Relaxed crystal structures

Ca10AlTi8TaSi10O50 (P-1), relaxed in r2SCAN+U:
{"group": "P-1", "cell": {"a": 6.577, "b": 7.039, "c": 21.97, "alpha": 86.79, "beta": 81.61, "gamma": 66.23}, "sites": [["Ca", "2i", 0.0634, 0.2308, 0.8686], ["Ca", "2i", 0.1373, 0.7541, 0.7322], ["Ca", "2i", 0.2657, 0.2494, 0.468], ["Ca", "2i", 0.333, 0.7472, 0.3318], ["Ca", "2i", 0.4759, 0.2321, 0.0679], ["Al", "1a", 0, 0, 0], ["Ti", "2i", 0.2007, 0.001, 0.6], ["Ti", "2i", 0.2006, 0.501, 0.6002], ["Ti", "2i", 0.3982, 0.4969, 0.1991], ["Ti", "2i", 0.3984, 0.9964, 0.2003], ["Ta", "1c", 0, 0.5, 0], ["Si", "2i", 0.0669, 0.7546, 0.8728], ["Si", "2i", 0.1377, 0.2513, 0.7279], ["Si", "2i", 0.2637, 0.7496, 0.4723], ["Si", "2i", 0.3343, 0.2489, 0.3275], ["Si", "2i", 0.4552, 0.7548, 0.072], ["O", "2i", 0.013, 0.2442, 0.9725], ["O", "2i", 0.0548, 0.3836, 0.0857], ["O", "2i", 0.0563, 0.1195, 0.6849], ["O", "2i", 0.0697, 0.5922, 0.2247], ["O", "2i", 0.0962, 0.0832, 0.1731], ["O", "2i", 0.1014, 0.9096, 0.4259], ["O", "2i", 0.127, 0.4092, 0.3742], ["O", "2i", 0.1442, 0.8829, 0.9171], ["O", "2i", 0.1412, 0.6173, 0.515], ["O", "2i", 0.1872, 0.751, 0.6285], ["O", "2i", 0.2154, 0.2503, 0.5717], ["O", "2i", 0.2592, 0.3848, 0.6855], ["O", "2i", 0.2526, 0.1165, 0.2848], ["O", "2i", 0.274, 0.5964, 0.8258], ["O", "2i", 0.2941, 0.9143, 0.0264], ["O", "2i", 0.3009, 0.0874, 0.7735], ["O", "2i", 0.3326, 0.4049, 0.975], ["O", "2i", 0.3444, 0.8826, 0.515], ["O", "2i", 0.3419, 0.6151, 0.1145], ["O", "2i", 0.3865, 0.7474, 0.2281], ["O", "2i", 0.4092, 0.2481, 0.1714], ["O", "2i", 0.4558, 0.3818, 0.2847], ["O", "2i", 0.456, 0.1192, 0.885], ["O", "2i", 0.4714, 0.5891, 0.4258], ["O", "2i", 0.4971, 0.0887, 0.3737]]}
